Relaxed surfaces of Li5Ni4Ti2GaO12 (C2)

Miller indices refer to the conventional cell with roughly a = 5.0 Å, b = 8.8 Å, c = 9.6 Å, beta = 100.5°. A slab's termination, or an adsorbate's site, needn't be the most stable one. Unless it was free, the lattice is the bulk crystal's, which may come from another functional.

A (021) slab (4 Ga, 20 Li, 16 Ni, 48 O and 8 Ti atoms), relaxed in r2SCAN with the first 49 atoms held:
96
Lattice="5.0222 0 0 0.8377 10.4522 0 0 0 31.1435" pbc="T T F"
O 4.055 9.359 11.618
Li 1.674 5.498 11.658
O 4.174 1.725 11.843
Ti 2.411 8.291 12.075
O 5.064 4.498 12.334
Ni 2.511 0.636 12.445
O 0.826 7.264 12.54
Li 3.392 3.38 12.739
O 1.686 9.925 12.886
Ga 4.186 6.122 13.007
O 1.635 2.361 13.24
Ni 5.007 8.892 13.405
O 2.522 5.027 13.575
Ni 5.022 1.232 13.733
O 3.344 7.753 13.743
Ti 0.938 4.008 14.057
O 3.387 0.125 14.274
Li 1.674 6.78 14.429
O 4.317 2.969 14.575
O 5.027 5.628 14.727
Li 2.468 9.536 14.727
Li 2.511 1.845 15.058
O 0.796 8.504 15.317
Ni 3.364 4.632 15.376
O 0.706 0.75 15.602
Li 4.186 7.341 15.642
O 1.663 3.568 15.827
Ti 4.922 10.135 16.059
O 2.552 6.341 16.318
Ni 5.022 2.479 16.429
O 3.337 9.107 16.524
Li 0.881 5.223 16.722
O 3.36 1.316 16.869
Ga 1.674 7.965 16.99
O 4.146 4.204 17.223
Ni 1.658 0.283 17.388
O 5.034 6.87 17.559
Ni 2.511 3.075 17.716
O 0.833 9.596 17.727
Ti 3.449 5.851 18.041
O 0.876 1.968 18.258
Li 4.186 8.623 18.413
O 1.805 4.812 18.559
Li 4.142 0.927 18.71
O 2.516 7.471 18.71
Li 5.022 3.688 19.041
O 3.308 10.347 19.3
Ni 0.853 6.475 19.36
O 3.217 2.593 19.585
O 0.66 4.864 7.456
O 1.311 7.662 7.723
Li 4.103 3.84 7.787
Ti 5.058 6.39 8.209
O 2.558 2.663 8.363
O 3.309 5.483 8.585
Ni 5.718 9.199 8.613
Li 0.924 1.612 8.869
Ga 1.74 4.302 8.945
O 4.098 8.143 8.958
O 4.218 0.475 9.236
Ni 2.458 7.103 9.354
O 5.021 3.165 9.561
Ni 3.414 9.817 9.804
Ti 3.446 2.124 9.93
O 0.81 5.962 9.854
O 1.718 8.779 10.303
Li 4.131 4.913 10.453
O 1.817 1.085 10.551
O 2.492 3.78 10.722
Li 4.947 7.658 10.768
Li 0.027 0.067 11.09
Ni 0.847 2.792 11.369
O 3.298 6.673 11.355
Li 1.664 9.092 19.625
O 4.192 5.396 19.807
Ti 1.6 1.462 19.995
O 5.092 8.187 20.29
Ni 2.518 4.326 20.417
O 5.001 0.523 20.571
Li 3.43 7.118 20.63
O 0.864 3.124 20.959
Ga 4.234 9.754 21.034
O 1.649 5.991 21.208
Ni 4.128 2.183 21.309
Ni 4.987 4.894 21.604
O 2.605 8.716 21.576
O 2.493 0.987 21.722
O 3.438 3.822 22.198
Ti 0.986 7.57 22.235
Li 1.685 10.273 22.18
Li 2.013 2.68 22.468
O 4.422 6.544 22.536
O 5.083 9.235 22.741
Li 2.822 5.57 22.902
Ni 3.531 8.125 23.236
O 1.954 7.18 23.703

A (001) slab (4 Ga, 20 Li, 16 Ni, 48 O and 8 Ti atoms), relaxed in r2SCAN:
96
Lattice="5.0222 0 0 0 8.7783 0 0 0 33.672" pbc="T T F"
Ga 4.114 4.338 7.548
Li 4.279 1.523 7.666
Li 4.379 7.282 7.734
O 0.066 3.031 8.508
O 0.036 5.704 8.479
O 4.961 0.028 8.574
O 2.634 1.392 8.59
O 2.623 4.501 8.703
O 2.745 7.264 8.736
Ti 3.35 0.084 9.597
Ni 0.894 1.438 9.632
Li 0.969 7.38 9.612
Ti 0.983 4.404 9.69
Li 3.383 2.875 9.787
Ni 3.414 5.889 9.785
O 1.612 2.973 10.835
O 4.308 4.484 10.813
O 1.775 0.033 10.884
O 4.211 1.423 10.888
O 1.645 5.792 10.873
O 4.127 7.232 10.896
Li 0.028 0.012 12.027
Ni 2.52 1.499 12.081
Ni 5.017 2.906 12.086
Li 2.463 4.386 12.143
Ni 0.011 5.9 12.119
Ni 2.514 7.327 12.094
O 3.216 0.034 13.318
O 0.854 1.429 13.334
O 3.389 2.955 13.314
O 0.707 4.407 13.31
O 3.359 5.803 13.344
O 0.881 7.345 13.334
Ti 1.57 0.002 14.469
Ni 4.169 1.457 14.484
Li 1.631 2.921 14.465
Ti 4.086 4.385 14.483
Ni 1.661 5.845 14.495
Li 4.14 7.324 14.454
O 4.981 3.027 15.646
O 2.502 4.372 15.603
O 2.469 7.419 15.643
O 5.009 8.77 15.604
O 2.507 1.287 15.665
O 5.02 5.671 15.664
Li 0.835 1.499 16.833
Li 3.346 2.835 16.838
Ga 0.836 4.319 16.843
Li 3.349 5.888 16.839
Li 0.838 7.224 16.834
Ga 3.349 8.709 16.829
O 4.186 1.282 18.008
O 1.716 3.03 18.029
O 1.678 5.676 18.007
O 4.226 7.416 18.026
O 4.198 4.381 18.068
O 1.682 8.762 18.069
Ni 2.523 1.456 19.177
Li 0.045 2.935 19.218
Ti 2.615 4.392 19.203
Ni 0.016 5.846 19.188
Li 2.553 7.31 19.207
Ti 0.099 8.774 19.189
O 0.826 1.414 20.328
O 3.304 2.956 20.338
O 3.331 5.819 20.338
O 3.477 0.018 20.362
O 0.969 4.423 20.354
O 0.796 7.344 20.358
Li 1.722 8.775 21.529
Ni 4.173 1.511 21.553
Ni 1.671 2.938 21.578
Li 4.157 4.401 21.645
Ni 1.664 5.888 21.591
Ni 4.19 7.295 21.586
O 2.539 1.402 22.799
O 0.058 2.842 22.776
O 2.41 4.423 22.788
O 4.995 5.812 22.784
O 2.573 7.362 22.837
O 4.899 0.094 22.859
Ni 0.77 1.5 23.887
Li 0.801 7.264 23.885
Ti 3.202 0.015 23.982
Ni 3.29 5.827 24.04
Li 3.216 2.991 24.06
Ti 0.835 4.473 24.075
O 1.439 2.875 24.936
O 1.562 0.112 24.969
O 4.245 4.417 25.098
O 1.551 5.781 25.082
O 4.148 1.315 25.193
O 4.119 7.42 25.164
Li 4.827 2.892 25.938
Li 4.928 5.912 26.006
Ga 0.071 8.728 26.124

A (021) slab (4 Ga, 20 Li, 16 Ni, 48 O and 8 Ti atoms, net moment 1.2 μB), relaxed in r2SCAN with the first 52 atoms held:
96
Lattice="5.0222 0 0 0.8377 10.4522 0 0 0 31.7337" pbc="T T F"
Li 0 0.002 11.665
O 3.308 6.661 11.924
Ni 0.853 2.789 11.983
Li 1.674 5.498 12.249
O 4.055 9.359 12.209
O 4.174 1.725 12.434
Ti 2.411 8.291 12.666
O 5.064 4.498 12.925
Ni 2.511 0.636 13.035
O 0.826 7.264 13.131
Li 3.392 3.38 13.329
O 1.686 9.925 13.476
Ga 4.186 6.122 13.597
O 1.635 2.361 13.83
Ni 5.007 8.892 13.995
O 2.522 5.027 14.166
Ni 5.022 1.232 14.323
O 3.344 7.753 14.334
Ti 0.938 4.008 14.647
O 3.387 0.125 14.864
Li 1.674 6.78 15.02
O 4.317 2.969 15.165
O 5.027 5.628 15.317
Li 2.468 9.536 15.317
Li 2.511 1.845 15.648
O 0.796 8.504 15.907
Ni 3.364 4.632 15.966
O 0.706 0.75 16.192
Li 4.186 7.341 16.232
O 1.663 3.568 16.417
Ti 4.922 10.135 16.649
O 2.552 6.341 16.908
Ni 5.022 2.479 17.019
O 3.337 9.107 17.114
Li 0.881 5.223 17.312
O 3.36 1.316 17.459
Ga 1.674 7.965 17.58
O 4.146 4.204 17.813
Ni 1.658 0.283 17.978
O 5.034 6.87 18.149
Ni 2.511 3.075 18.307
O 0.833 9.596 18.317
Ti 3.449 5.851 18.631
O 0.876 1.968 18.848
Li 4.186 8.623 19.003
O 1.805 4.812 19.149
Li 4.142 0.927 19.3
O 2.516 7.471 19.3
Li 5.022 3.688 19.631
Ni 0.853 6.475 19.95
O 3.308 10.347 19.89
O 3.217 2.593 20.175
Li 2.104 6.054 7.509
O 0.69 4.938 8.029
O 1.324 7.589 8.242
Li 4.147 3.823 8.459
O 2.576 2.647 8.932
Ti 4.978 6.479 8.941
O 3.241 5.506 8.973
Ni 0.82 9.247 9.159
Li 0.931 1.548 9.452
Ga 1.67 4.207 9.548
O 4.08 8.087 9.533
O 4.233 0.463 9.814
Ni 2.444 7.068 10.009
O 5.04 3.171 10.127
Ni 3.413 9.798 10.364
Ti 3.449 2.068 10.539
O 0.766 5.957 10.487
O 1.729 8.752 10.886
O 1.83 1.085 11.12
Li 4.147 4.856 11.182
O 2.496 3.795 11.274
Li 4.946 7.718 11.423
Li 1.695 9.124 20.253
O 4.184 5.413 20.372
Ti 1.598 1.524 20.724
O 5.096 8.182 20.86
Ni 2.524 4.301 21.027
O 4.999 0.538 21.21
Li 3.451 7.108 21.224
O 0.804 3.195 21.429
Ga 4.241 9.754 21.59
O 1.621 5.96 21.775
Ni 4.077 2.196 21.95
Ni 5.023 4.878 22.167
O 2.595 8.686 22.169
O 2.511 0.935 22.278
O 3.521 3.897 22.687
Ti 1.006 7.57 22.824
Li 1.706 10.309 22.835
O 4.442 6.481 23.083
O 5.073 9.183 23.323
Li 2.82 5.483 23.551
Ni 3.541 8.067 23.805
O 1.964 7.129 24.281

A (011) slab (8 Ga, 40 Li, 32 Ni, 96 O and 16 Ti atoms), relaxed in r2SCAN with the first 68 atoms held:
192
Lattice="5.0222 0 0 1.6754 25.849 0 0 0 27.5922" pbc="T T F"
Ti 3.449 1.752 11.639
Ti 1.776 14.677 11.639
Ti 2.411 8.198 11.654
Ti 5.76 21.122 11.654
O 2.516 3.5 11.776
O 5.865 16.424 11.776
O 1.686 10.001 11.922
O 5.035 22.925 11.922
Li 1.674 5.412 12.118
Li 5.023 18.336 12.118
Ni 0.838 11.936 12.186
Ni 4.186 24.861 12.186
O 0.826 7.364 12.413
O 4.175 20.288 12.413
O 1.805 0.923 12.452
O 5.154 13.848 12.452
Ni 0.853 2.753 12.701
Ni 5.007 9.179 12.734
Ni 4.202 15.677 12.701
Ni 3.333 22.104 12.734
O 4.225 11.05 13.041
O 2.552 23.974 13.041
O 5.064 4.668 13.07
O 3.39 17.593 13.07
Ga 4.186 6.421 13.209
Ga 2.512 19.345 13.209
Li 0 0.003 13.257
Li 3.349 12.928 13.257
O 3.344 8.2 13.407
O 1.671 21.124 13.407
O 4.174 1.879 13.457
O 2.5 14.804 13.457
Li 3.392 3.73 13.799
Li 2.468 10.199 13.793
Li 1.718 16.654 13.799
Li 5.817 23.123 13.793
O 2.522 5.555 14.087
O 1.543 12.053 14.112
O 5.871 18.479 14.087
O 4.892 24.978 14.112
Ni 2.511 1.029 14.365
Li 1.674 7.486 14.359
Ni 5.86 13.953 14.365
Li 5.023 20.41 14.359
O 1.635 2.915 14.59
O 4.984 15.839 14.59
O 0.796 9.399 14.672
O 4.145 22.323 14.672
Ti 0.938 4.733 14.86
Ti 4.922 11.179 14.876
Ti 4.287 17.658 14.86
Ti 3.249 24.103 14.876
O 5.027 6.481 14.998
O 3.353 19.405 14.998
O 0.849 0.058 15.143
O 4.197 12.982 15.143
Li 4.186 8.393 15.34
Li 2.512 21.317 15.34
Ni 5.022 1.993 15.407
Ni 3.349 14.917 15.407
O 3.337 10.345 15.635
O 1.664 23.269 15.635
O 4.317 3.904 15.673
O 2.643 16.829 15.673
Ni 3.364 5.734 15.922
Ni 1.691 18.658 15.922
Ni 2.496 12.16 15.955
Ni 5.844 25.085 15.955
Li 2.152 4.548 7.413
Li 5.501 17.472 7.413
O 5.663 12.565 7.637
O 3.99 25.49 7.637
O 1.291 6.191 7.662
O 4.64 19.115 7.662
Li 1.536 1.341 7.99
Li 4.885 14.266 7.99
Ni 0.631 8.049 8.064
Ni 3.98 20.973 8.064
O 0.775 3.521 8.22
O 4.852 9.789 8.153
O 4.124 16.446 8.22
O 3.178 22.713 8.153
Ti 4.372 11.724 8.509
Ti 2.699 24.649 8.509
O 0.05 0.448 8.651
Ti 4.992 5.256 8.654
O 4.112 7.015 8.724
O 3.399 13.373 8.651
Ti 3.319 18.181 8.654
O 2.438 19.94 8.724
Li 4.343 2.279 8.962
O 3.262 4.448 8.998
Ni 3.317 9.02 9.026
Li 2.669 15.203 8.962
O 1.589 17.372 8.998
Ni 1.643 21.944 9.026
O 2.609 10.849 9.257
Ni 1.711 12.661 9.344
O 5.958 23.774 9.257
Ni 5.059 25.586 9.344
Ni 2.448 6.25 9.48
Ni 5.796 19.175 9.48
O 2.589 1.721 9.77
O 1.675 8.086 9.781
O 5.938 14.646 9.77
O 5.024 21.011 9.781
Ga 1.698 3.391 9.97
Li 0.923 10.011 9.965
Ga 5.046 16.316 9.97
Li 4.272 22.935 9.965
O 0.807 5.257 10.278
O 5.057 11.792 10.268
O 4.156 18.181 10.278
O 3.384 24.717 10.268
Li 0.865 0.702 10.568
Li 4.928 7.302 10.638
Li 4.214 13.626 10.568
Li 3.255 20.227 10.638
O 5.047 2.611 10.838
O 3.374 15.536 10.838
O 4.03 9.058 10.904
O 2.357 21.982 10.904
Ni 3.339 10.991 11.144
Ni 1.666 23.915 11.144
Li 4.179 4.492 11.285
O 2.464 12.891 11.346
Li 2.505 17.417 11.285
O 5.813 25.815 11.346
O 3.296 6.408 11.42
O 1.622 19.333 11.42
O 3.419 1.11 16.255
O 2.559 7.661 16.277
O 1.746 14.034 16.255
O 5.908 20.585 16.277
Li 2.559 2.947 16.468
Ga 1.663 9.355 16.454
Li 5.908 15.871 16.468
Ga 5.012 22.28 16.454
O 1.671 4.864 16.64
O 0.833 11.165 16.62
O 5.02 17.788 16.64
O 4.181 24.089 16.62
Li 1.694 0.344 16.921
Li 5.042 13.268 16.921
Li 0.866 6.751 16.985
Li 4.215 19.675 16.985
O 0.716 2.087 17.32
O 5.045 8.556 17.294
O 4.065 15.012 17.32
O 3.372 21.481 17.294
Li 4.153 10.387 17.524
Li 2.48 23.312 17.524
Ni 5.028 3.993 17.623
Ni 3.354 16.917 17.624
O 4.135 5.855 17.827
O 3.266 12.328 17.84
O 2.461 18.78 17.827
O 6.615 25.252 17.84
Ti 4.131 1.294 18.238
Ti 3.391 7.6 18.22
Ti 2.458 14.219 18.238
Ti 1.717 20.524 18.22
O 2.487 9.467 18.338
O 5.836 22.392 18.338
O 3.35 3.025 18.366
Li 1.625 11.318 18.442
O 1.676 15.95 18.366
Li 4.974 24.242 18.442
Ni 2.456 4.933 18.542
Ni 5.805 17.857 18.542
O 2.544 0.436 18.811
O 0.871 13.36 18.811
O 1.785 6.859 18.859
O 5.134 19.784 18.859
Ni 1.599 2.301 19.146
Ni 0.834 8.682 19.1
Ni 4.947 15.225 19.146
Ni 4.182 21.607 19.1
O 0.958 4.121 19.37
Ga 4.39 12.404 19.36
O 4.307 17.045 19.37
Ga 2.717 25.329 19.36
Li 5.282 5.929 19.615
O 4.986 10.719 19.597
Li 3.609 18.854 19.615
O 3.313 23.643 19.597
O 0.141 1.051 19.841
O 4.268 7.838 19.818
O 3.489 13.975 19.841
O 2.595 20.763 19.818
Li 3.604 9.581 20.035
Li 1.931 22.505 20.035

A (111) slab (6 Ga, 30 Li, 24 Ni, 72 O and 12 Ti atoms), relaxed in r2SCAN with the first 56 atoms held:
144
Lattice="10.1134 0 0 1.7317 11.1247 0 0 0 25.8188" pbc="T T F"
O 2.622 3.842 11.035
O 7.679 3.842 11.035
O 6.124 9.343 10.953
O 11.181 9.343 10.953
O 3.464 0.972 11.067
O 8.521 0.972 11.067
O 1.768 6.618 11.185
O 6.825 6.618 11.185
Ni 0.1 0.02 11.648
Ni 5.157 0.02 11.648
Li 4.355 2.799 11.691
Li 9.411 2.799 11.691
Ni 3.478 5.556 11.697
Ni 8.535 5.556 11.697
Ni 2.699 8.364 11.694
Ni 7.756 8.364 11.694
O 1.061 1.781 12.311
O 6.118 1.781 12.311
O 4.389 7.291 12.301
O 9.446 7.291 12.301
O 3.519 10.186 12.311
O 8.575 10.186 12.311
O 5.246 4.61 12.365
O 10.303 4.61 12.365
Ti 2.685 0.731 12.833
Ti 7.742 0.731 12.833
Ga 1.747 3.531 12.886
Ga 6.804 3.531 12.886
Li 5.198 9.11 12.913
Li 10.255 9.11 12.913
Ti 5.979 6.365 12.994
Ti 11.036 6.365 12.994
O 3.34 2.502 13.448
O 8.396 2.502 13.448
O 2.504 5.262 13.47
O 7.561 5.262 13.47
O 1.797 8.036 13.536
O 6.853 8.036 13.536
O 6.011 10.922 13.495
O 11.067 10.922 13.495
Li 5.199 1.503 14.124
Li 10.256 1.503 14.124
Li 4.267 4.284 14.115
Li 9.324 4.284 14.115
Li 3.493 7.113 14.183
Li 8.55 7.113 14.183
Ni 2.684 9.87 14.154
Ni 7.741 9.87 14.154
O 1.898 0.495 14.67
O 6.955 0.495 14.67
O 0.97 3.249 14.784
O 6.027 3.249 14.784
O 5.185 6.12 14.752
O 10.241 6.12 14.752
O 4.331 8.895 14.902
O 9.388 8.895 14.902
O 2.808 9.852 7.448
O 7.865 9.852 7.448
O 4.53 4.414 7.579
O 9.586 4.414 7.579
Ni 4.389 9.013 8.029
Ni 9.445 9.013 8.029
Li 1.897 0.449 8.052
Li 6.954 0.449 8.052
Ni 1.013 3.389 8.115
Ni 6.07 3.389 8.115
Ni 5.349 6.072 8.129
Ni 10.406 6.072 8.129
O 5.908 7.901 8.515
O 10.964 7.901 8.515
O 5.3 10.694 8.549
O 10.356 10.694 8.549
O 2.665 2.333 8.562
O 7.722 2.333 8.562
O 1.913 5.091 8.595
O 6.969 5.091 8.595
Ti 1.864 9.618 8.959
Ti 6.92 9.618 8.959
Ti 3.435 4.129 9.118
Ti 8.492 4.129 9.118
Ga 4.131 1.247 9.341
Ga 9.187 1.247 9.341
Li 2.59 6.809 9.44
Li 7.646 6.809 9.44
O 0.745 0.265 9.651
O 5.802 0.265 9.651
O 5.004 2.911 9.697
O 10.061 2.911 9.697
O 3.426 8.617 9.744
O 8.483 8.617 9.744
O 4.31 5.781 9.822
O 9.366 5.781 9.822
Li 1.679 2.072 10.453
Li 6.735 2.072 10.453
Ni 5.18 7.624 10.467
Ni 10.236 7.624 10.467
Li 4.391 10.27 10.525
Li 9.448 10.27 10.525
Li 0.978 4.851 10.567
Li 6.034 4.851 10.567
Ni 2.593 2.324 15.364
Ni 7.65 2.324 15.364
Ni 6.024 7.868 15.43
Ni 11.081 7.868 15.43
Li 1.823 4.984 15.48
Li 6.88 4.984 15.48
Ni 5.228 10.591 15.456
Ni 10.285 10.591 15.456
O 4.235 1.315 16.032
O 9.292 1.315 16.032
O 1.902 9.593 16.014
O 6.959 9.593 16.014
O 3.545 4.104 16.104
O 8.602 4.104 16.104
O 2.732 6.815 16.151
O 7.789 6.815 16.151
Li 0.958 0.301 16.417
Li 6.015 0.301 16.417
Ga 4.37 5.826 16.468
Ga 9.426 5.826 16.468
Ti 5.079 3.003 16.895
Ti 10.136 3.003 16.895
Ti 3.409 8.647 16.959
Ti 8.466 8.647 16.959
O 1.654 2.041 17.157
O 6.71 2.041 17.157
O 5.039 7.508 17.196
O 10.096 7.508 17.196
O 0.751 4.765 17.276
O 5.808 4.765 17.276
O 4.4 10.316 17.343
O 9.457 10.316 17.343
Ni 3.212 1.011 17.757
Ni 8.269 1.011 17.757
Li 2.529 3.663 17.787
Li 7.586 3.663 17.787
Li 1.599 6.67 17.801
Li 6.656 6.67 17.801
Li 5.919 9.143 17.897
Li 10.976 9.143 17.897
O 4.109 2.613 18.347
O 9.165 2.613 18.347
O 2.482 8.348 18.382
O 7.539 8.348 18.381

A (112) slab (8 Ga, 40 Li, 32 Ni, 96 O and 16 Ti atoms), relaxed in r2SCAN with the first 70 atoms held:
192
Lattice="10.1134 0 0 -0.7623 13.908 0 0 0 26.4232" pbc="T T F"
Ni 0.1 3.656 11.137
Ni 5.157 3.656 11.137
O 1.061 5.53 11.306
O 6.118 5.53 11.306
Ga 1.747 7.369 11.392
Ga 6.804 7.369 11.392
O 2.504 9.194 11.492
O 7.561 9.194 11.492
Li 3.493 11.168 11.685
Li 8.55 11.168 11.685
Ni 0.968 0.988 11.925
Ni 6.024 0.988 11.925
O 4.331 13.078 11.901
O 9.388 13.078 11.901
O 1.787 2.909 12.033
O 6.844 2.909 12.033
Ti 2.685 4.657 12.089
Ti 7.742 4.657 12.089
O 3.34 6.528 12.208
O 8.396 6.528 12.208
Li 4.267 8.424 12.375
Li 9.324 8.424 12.375
O 0.128 10.363 12.498
O 5.185 10.363 12.498
Ni 0.984 12.191 12.678
Ni 6.041 12.191 12.678
O 2.657 0.116 12.797
O 7.714 0.116 12.797
Li 3.466 2.033 12.9
Li 8.523 2.033 12.9
O 4.279 3.934 12.976
O 9.335 3.934 12.976
Li 0.142 5.746 13.127
Li 5.199 5.746 13.127
O 0.97 7.605 13.296
O 6.027 7.605 13.296
Li 1.861 9.533 13.409
Li 6.917 9.533 13.409
O 2.752 11.458 13.575
O 7.809 11.458 13.575
Ti 3.485 13.317 13.712
Ti 8.542 13.317 13.712
O 0.065 1.164 13.787
O 5.122 1.164 13.787
Ni 0.952 3.097 13.892
Ni 6.009 3.097 13.892
O 1.898 4.921 13.922
O 6.955 4.921 13.922
Ni 2.663 6.844 14.111
Ni 7.719 6.844 14.111
O 3.624 8.718 14.279
O 8.681 8.718 14.279
Ga 4.31 10.557 14.365
Ga 9.367 10.557 14.365
O 0.01 12.382 14.465
O 5.067 12.382 14.465
Li 1.762 0.448 14.658
Li 6.818 0.448 14.658
O 2.599 2.358 14.874
O 7.656 2.358 14.874
Ni 3.53 4.176 14.898
Ni 8.587 4.176 14.898
O 4.35 6.097 15.006
O 9.406 6.097 15.006
Ti 0.191 7.845 15.062
Ti 5.248 7.845 15.062
O 0.846 9.716 15.181
O 5.902 9.716 15.181
Li 1.773 11.612 15.348
Li 6.83 11.612 15.348
O 0.978 1.277 7.414
O 6.035 1.277 7.414
Li 1.878 2.949 7.511
Li 6.935 2.949 7.511
O 3.089 5.203 7.467
O 8.146 5.203 7.467
O 4.385 8.676 7.772
O 9.441 8.676 7.772
Ti 3.756 6.91 8.013
Ti 8.813 6.91 8.013
Ni 0.258 10.586 7.992
Ni 5.314 10.586 7.992
O 1.149 12.283 8.02
O 6.205 12.283 8.02
Ni 2.458 0.279 8.152
Ni 7.514 0.279 8.152
O 3.501 2.349 8.317
O 8.558 2.349 8.317
Ga 4.15 4.129 8.555
Ga 9.207 4.129 8.555
O 0.136 6.206 8.693
O 5.193 6.206 8.693
Li 0.96 8.049 8.805
Li 6.017 8.049 8.805
Ti 0.045 1.38 8.919
Ti 5.101 1.38 8.919
O 1.793 9.84 8.965
O 6.849 9.84 8.965
Ni 2.684 11.689 8.988
Ni 7.741 11.689 8.988
O 3.429 13.596 9.036
O 8.485 13.596 9.036
O 0.751 3.458 9.088
O 5.808 3.458 9.088
Li 1.681 5.247 9.343
Li 6.738 5.247 9.343
O 2.669 7.181 9.495
O 7.726 7.181 9.495
Ni 3.508 9.017 9.663
Ni 8.564 9.017 9.663
O 4.402 10.819 9.77
O 9.458 10.819 9.77
Li 0.131 12.75 9.824
Li 5.188 12.75 9.824
O 1.669 0.723 9.979
O 6.726 0.723 9.979
Li 2.64 2.453 10.192
Li 7.697 2.453 10.192
O 3.45 4.451 10.312
O 8.506 4.451 10.312
Li 4.426 6.346 10.577
Li 9.483 6.346 10.577
O 0.194 8.276 10.625
O 5.251 8.276 10.625
Ti 0.942 10.14 10.777
Ti 5.999 10.14 10.777
O 1.814 11.866 10.826
O 6.871 11.866 10.826
O 4.407 1.761 10.945
O 9.464 1.761 10.945
Ni 2.685 13.855 10.911
Ni 7.742 13.855 10.911
O 2.689 13.523 15.469
O 7.746 13.523 15.469
Ni 4.309 1.499 15.646
Ni 9.366 1.499 15.646
O 0.192 3.279 15.753
O 5.248 3.279 15.753
Li 0.947 5.226 15.872
Li 6.004 5.226 15.872
O 1.776 7.146 15.906
O 6.832 7.146 15.906
Li 2.677 8.901 16.059
Li 7.734 8.901 16.059
O 3.495 10.812 16.214
O 8.552 10.812 16.214
Li -0.594 12.778 16.45
Li 4.462 12.778 16.45
O 1.038 0.696 16.695
O 6.095 0.696 16.695
Ti 1.794 2.611 16.822
Ti 6.85 2.611 16.822
O 2.69 4.332 16.802
O 7.747 4.332 16.802
O 4.423 8.147 16.9
O 9.48 8.146 16.9
Ni 3.523 6.294 16.955
Ni 8.58 6.294 16.955
Ni 0.113 10.018 17.154
Ni 5.17 10.018 17.154
Ga 1.93 13.704 17.246
Ga 6.987 13.704 17.246
O 1.028 11.965 17.445
O 6.084 11.965 17.445
O 3.361 1.61 17.455
O 8.417 1.61 17.455
Li 4.456 3.833 17.567
Li 9.513 3.833 17.567
O 0.132 5.589 17.705
O 5.188 5.589 17.705
Ni 1.023 7.348 17.79
Ni 6.08 7.348 17.79
O 1.796 9.326 17.941
O 6.852 9.326 17.941
Ti 2.752 10.929 17.909
Ti 7.809 10.929 17.909
Li 4.988 1.209 18.284
Li 10.044 1.209 18.284
O 3.304 12.865 18.255
O 8.361 12.865 18.255
O 0.94 2.939 18.392
O 5.996 2.939 18.392
Ni 1.686 4.824 18.51
Ni 6.743 4.824 18.51
O 2.539 6.532 18.67
O 7.596 6.532 18.67
Li 3.323 8.32 18.733
Li 8.38 8.32 18.733
O 4.117 10.331 18.92
O 9.173 10.331 18.92
Li -0.203 12.048 18.948
Li 4.854 12.048 18.948
